Relaxed structures: Pm-3m LaMg(100) on Fm-3m LaS(100)

10 cells of LaMg(100) on 9 of LaS(100), with [03-1] along [011]; the film is strained by −0.7% and −0.7% in the plane and +1.1% along its normal. The learned potential PET-MAD placed the film on the substrate, for up to three pairs of terminations. DFT then relaxed up to 6 Å on each side of the interface, with the rest of the substrate held and the rest of the film rigid, and the same atoms of each slab alone.

The interface (66 La, 30 Mg and 36 S atoms), relaxed in r2SCAN+rVV10:
132
Lattice="12.443 0 0 0 12.443 0 0 0 35.84" pbc="T T F"
S -0.001 0.006 6.975
S 4.146 0.006 6.975
S 8.294 0.006 6.975
S -0.001 4.153 6.975
S 4.146 4.153 6.975
S 8.294 4.153 6.975
S -0.001 8.301 6.975
S 4.146 8.301 6.975
S 8.294 8.301 6.975
La 2.072 2.08 7.222
La 6.219 2.08 7.222
La 10.367 2.08 7.222
La 2.072 6.227 7.222
La 6.219 6.227 7.222
La 10.367 6.227 7.222
La 2.072 10.375 7.222
La 6.219 10.375 7.222
La 10.367 10.375 7.222
La 0 0.004 10.02
La 4.148 0.004 10.02
La 8.295 0.004 10.02
S 2.072 2.078 10.028
S 6.22 2.078 10.028
S 10.367 2.078 10.028
La 0 4.152 10.02
La 4.148 4.152 10.02
La 8.295 4.152 10.02
S 2.072 6.226 10.028
S 6.22 6.226 10.028
S 10.367 6.226 10.028
La 0 8.3 10.02
La 4.148 8.3 10.02
La 8.295 8.3 10.02
S 2.072 10.374 10.028
S 6.22 10.374 10.028
S 10.367 10.374 10.028
La 2.075 2.075 12.922
La 6.223 2.078 12.946
La 10.369 2.071 12.947
La 2.071 6.223 12.947
La 6.214 6.228 12.948
La 10.365 6.214 12.948
La 2.078 10.369 12.948
La 6.227 10.378 12.949
La 10.378 10.365 12.95
S 0.002 0.001 12.966
S 4.148 0.002 12.966
S 8.302 0.002 12.955
S 0.001 4.147 12.966
S 4.147 4.148 12.967
S 8.29 4.147 12.956
S 0.002 8.29 12.955
S 4.147 8.302 12.956
S 8.296 8.296 12.972
La 8.324 0.006 15.834
S 2.076 2.071 15.817
La 8.269 4.138 15.836
La 0.009 8.265 15.834
La 4.142 8.322 15.837
La 4.194 0.068 15.88
S 10.373 2.011 15.869
S 6.222 2.132 15.866
La 12.402 4.075 15.88
La 4.079 4.189 15.881
S 2.015 6.218 15.869
S 10.34 6.178 15.874
S 6.183 6.251 15.875
La 8.299 8.293 15.882
S 10.412 10.337 15.88
S 2.136 10.369 15.869
S 6.255 10.407 15.877
La 0.073 12.398 15.879
La 10.539 1.393 18.735
La 2.074 2.067 18.716
La 6.054 2.733 18.733
La 9.855 5.401 18.703
La 1.402 6.046 18.737
La 5.414 6.735 18.704
La 11.2 9.832 18.708
La 2.751 10.537 18.736
La 6.75 11.18 18.706
La 8.298 8.288 19.761
Mg 4.463 0.54 20.67
Mg 12.129 3.59 20.672
Mg 3.607 4.451 20.664
Mg 0.551 12.121 20.671
Mg 7.14 5.372 21.029
Mg 11.206 7.126 21.036
Mg 5.386 9.45 21.029
Mg 9.463 11.194 21.029
Mg 8.299 2.068 21.069
Mg 2.074 8.29 21.067
La 2.078 2.066 22.767
La 9.673 4.58 22.921
La 4.591 6.91 22.916
La 8.295 8.287 22.909
La 12.005 9.663 22.919
La 6.923 11.993 22.916
La 10.893 0.978 22.966
La 5.702 3.153 22.966
La 0.991 5.692 22.964
La 3.163 10.883 22.965
Mg 4.566 0.821 24.916
Mg 8.299 2.066 24.916
Mg 12.032 3.31 24.916
Mg 3.322 4.554 24.916
Mg 7.054 5.799 24.916
Mg 10.787 7.043 24.916
Mg 2.077 8.287 24.916
Mg 5.81 9.531 24.916
Mg 9.543 10.776 24.916
Mg 0.833 12.02 24.916
La 10.786 0.819 26.923
La 2.076 2.064 26.923
La 5.809 3.308 26.923
La 9.542 4.552 26.923
La 0.832 5.797 26.923
La 4.565 7.041 26.923
La 8.298 8.285 26.923
La 12.031 9.53 26.923
La 3.321 10.774 26.923
La 7.053 12.018 26.923
Mg 4.569 0.817 28.923
Mg 8.302 2.061 28.923
Mg 12.034 3.305 28.923
Mg 3.324 4.55 28.923
Mg 7.057 5.794 28.923
Mg 10.79 7.038 28.923
Mg 2.08 8.283 28.923
Mg 5.813 9.527 28.923
Mg 9.546 10.771 28.923
Mg 0.836 12.016 28.923

The strained slab of Pm-3m LaMg(100) alone (30 La and 30 Mg atoms), relaxed in r2SCAN+rVV10:
60
Lattice="12.443 0 0 0 12.443 0 0 0 23.04" pbc="T T F"
La 10.784 0.819 6.601
La 2.079 2.064 6.599
La 5.813 3.306 6.602
La 9.54 4.549 6.599
La 0.84 5.792 6.603
La 4.562 7.034 6.605
La 8.303 8.283 6.598
La 12.018 9.528 6.598
La 3.333 10.783 6.597
La 7.044 12.025 6.6
Mg 4.563 0.83 8.48
Mg 8.304 2.062 8.479
Mg 12.03 3.313 8.473
Mg 3.325 4.544 8.481
Mg 7.056 5.801 8.476
Mg 10.79 7.036 8.471
Mg 2.073 8.299 8.468
Mg 5.817 9.528 8.473
Mg 9.535 10.781 8.473
Mg 0.838 12.013 8.466
La 10.792 0.82 10.454
La 2.066 2.062 10.457
La 5.812 3.311 10.458
La 9.54 4.556 10.456
La 0.832 5.804 10.452
La 4.559 7.046 10.453
La 8.3 8.287 10.456
La 12.024 9.533 10.453
La 3.321 10.777 10.454
La 7.048 12.022 10.457
Mg 4.566 0.823 12.436
Mg 8.299 2.067 12.436
Mg 12.032 3.311 12.436
Mg 3.321 4.555 12.436
Mg 7.054 5.8 12.436
Mg 10.787 7.044 12.436
Mg 2.077 8.288 12.436
Mg 5.81 9.533 12.436
Mg 9.543 10.777 12.436
Mg 0.833 12.021 12.436
La 10.786 0.82 14.443
La 2.076 2.065 14.443
La 5.809 3.309 14.443
La 9.542 4.553 14.443
La 0.832 5.798 14.443
La 4.565 7.042 14.443
La 8.298 8.286 14.443
La 12.031 9.531 14.443
La 3.32 10.775 14.443
La 7.053 12.019 14.443
Mg 4.569 0.818 16.443
Mg 8.301 2.062 16.443
Mg 12.034 3.307 16.443
Mg 3.324 4.551 16.443
Mg 7.057 5.795 16.443
Mg 10.79 7.039 16.443
Mg 2.08 8.284 16.443
Mg 5.813 9.528 16.443
Mg 9.546 10.772 16.443
Mg 0.836 12.017 16.443

The interface (66 La, 30 Mg and 36 S atoms), relaxed in r2SCAN+rVV10:
132
Lattice="12.443 0 0 0 12.443 0 0 0 34.56" pbc="T T F"
S -0.001 0.006 6.612
S 4.146 0.006 6.612
S 8.294 0.006 6.612
S -0.001 4.153 6.612
S 4.146 4.153 6.612
S 8.294 4.153 6.612
S -0.001 8.301 6.612
S 4.146 8.301 6.612
S 8.294 8.301 6.612
La 2.072 2.08 6.86
La 6.219 2.08 6.86
La 10.367 2.08 6.86
La 2.072 6.227 6.86
La 6.219 6.227 6.86
La 10.367 6.227 6.86
La 2.072 10.375 6.86
La 6.219 10.375 6.86
La 10.367 10.375 6.86
La 0 0.004 9.657
La 4.148 0.004 9.657
La 8.295 0.004 9.657
S 2.072 2.078 9.666
S 6.22 2.078 9.666
S 10.367 2.078 9.666
La 0 4.152 9.657
La 4.148 4.152 9.657
La 8.295 4.152 9.657
S 2.072 6.226 9.666
S 6.22 6.226 9.666
S 10.367 6.226 9.666
La 0 8.3 9.657
La 4.148 8.3 9.657
La 8.295 8.3 9.657
S 2.072 10.374 9.666
S 6.22 10.374 9.666
S 10.367 10.374 9.666
La 2.079 2.064 12.52
La 6.228 2.072 12.524
La 10.379 2.062 12.535
La 2.059 6.209 12.52
La 6.218 6.225 12.519
La 10.356 6.214 12.546
La 2.068 10.349 12.527
La 6.216 10.369 12.533
S 4.147 4.144 12.641
S 8.289 8.296 12.64
La 10.366 10.363 12.588
S 0.006 12.43 12.634
S 8.296 12.44 12.643
S 8.297 4.139 12.686
S 12.437 4.138 12.663
S 4.143 8.288 12.666
S 12.43 8.281 12.661
S 4.146 12.434 12.675
S 2.126 2.034 15.412
S 10.419 2.034 15.43
S 6.257 2.098 15.426
S 2.032 6.173 15.41
S 6.209 6.246 15.412
S 2.055 10.284 15.41
S 6.183 10.39 15.439
S 10.298 6.204 15.472
La 8.358 0.023 15.584
La 0.006 4.078 15.647
La 4.163 4.154 15.595
La 12.326 8.193 15.629
La 8.223 8.401 15.569
S 10.381 10.371 15.619
La 0.083 12.347 15.568
La 8.316 4.177 15.698
La 4.086 8.278 15.66
La 4.192 12.433 15.672
Mg 2.572 2.119 17.945
Mg 1.542 9.778 17.922
Mg 11.066 1.516 17.969
Mg 6.294 2.522 17.984
Mg 2.015 5.724 17.952
Mg 5.81 6.349 17.957
Mg 9.39 7.233 18.305
Mg 10.466 4.436 18.533
Mg 4.431 10.477 18.514
Mg 7.344 11.756 18.59
La 10.566 10.509 18.928
La 12.049 6.997 20.123
La 6.862 8.9 20.149
La 4.168 4.251 20.165
La 3.159 7.948 20.214
La 1.598 12.068 20.207
La 8.873 1.844 20.302
La 0.468 3.211 20.271
La 5.058 0.645 20.371
La 7.814 5.261 20.362
Mg 9.384 8.049 22
Mg 7.937 11.616 21.967
Mg 11.475 0.478 22.061
Mg 10.464 4.406 22.117
Mg 0.391 9.472 22.071
Mg 4.211 10.445 22.101
Mg 2.858 1.945 22.339
Mg 6.519 3.021 22.339
Mg 1.768 5.543 22.263
Mg 5.405 6.708 22.283
La 5.412 0.575 24.171
La 9.145 1.819 24.171
La 0.434 3.064 24.171
La 4.167 4.308 24.171
La 7.9 5.552 24.171
La 11.633 6.797 24.171
La 2.923 8.041 24.171
La 6.656 9.285 24.171
La 10.389 10.529 24.171
La 1.679 11.774 24.171
Mg 11.637 0.574 26.163
Mg 2.927 1.819 26.163
Mg 6.66 3.063 26.163
Mg 10.393 4.307 26.163
Mg 1.683 5.552 26.163
Mg 5.416 6.796 26.163
Mg 9.149 8.04 26.163
Mg 0.439 9.284 26.163
Mg 4.171 10.529 26.163
Mg 7.904 11.773 26.163
La 5.414 0.572 28.033
La 9.146 1.816 28.033
La 0.436 3.06 28.033
La 4.169 4.305 28.033
La 7.902 5.549 28.033
La 11.635 6.793 28.033
La 2.925 8.038 28.033
La 6.658 9.282 28.033
La 10.391 10.526 28.033
La 1.681 11.771 28.033

The strained slab of Pm-3m LaMg(100) alone (30 La and 30 Mg atoms), relaxed in r2SCAN+rVV10:
60
Lattice="12.443 0 0 0 12.443 0 0 0 23.04" pbc="T T F"
Mg 11.632 0.536 6.532
Mg 2.922 1.78 6.532
Mg 6.655 3.024 6.532
Mg 10.388 4.269 6.532
Mg 1.678 5.513 6.532
Mg 5.411 6.757 6.532
Mg 9.144 8.002 6.532
Mg 0.434 9.246 6.532
Mg 4.167 10.49 6.532
Mg 7.9 11.735 6.532
La 5.411 0.536 8.636
La 9.144 1.78 8.636
La 0.434 3.024 8.636
La 4.167 4.269 8.636
La 7.9 5.513 8.636
La 11.633 6.757 8.636
La 2.922 8.002 8.636
La 6.655 9.246 8.636
La 10.388 10.49 8.636
La 1.678 11.735 8.636
Mg 11.632 0.536 10.621
Mg 2.922 1.78 10.621
Mg 6.655 3.024 10.621
Mg 10.388 4.269 10.621
Mg 1.678 5.513 10.621
Mg 5.411 6.757 10.621
Mg 9.144 8.002 10.621
Mg 0.434 9.246 10.621
Mg 4.167 10.49 10.621
Mg 7.899 11.735 10.621
La 5.411 0.536 12.584
La 9.143 1.78 12.584
La 0.433 3.024 12.584
La 4.166 4.269 12.584
La 7.899 5.513 12.584
La 11.632 6.757 12.584
La 2.922 8.002 12.584
La 6.655 9.246 12.584
La 10.388 10.49 12.584
La 1.678 11.735 12.584
Mg 11.636 0.535 14.576
Mg 2.926 1.78 14.576
Mg 6.659 3.024 14.576
Mg 10.392 4.268 14.576
Mg 1.682 5.512 14.576
Mg 5.415 6.757 14.576
Mg 9.148 8.001 14.576
Mg 0.438 9.245 14.576
Mg 4.17 10.49 14.576
Mg 7.903 11.734 14.576
La 5.413 0.533 16.446
La 9.146 1.777 16.446
La 0.435 3.021 16.446
La 4.168 4.266 16.446
La 7.901 5.51 16.446
La 11.634 6.754 16.446
La 2.924 7.998 16.446
La 6.657 9.243 16.446
La 10.39 10.487 16.446
La 1.68 11.731 16.446
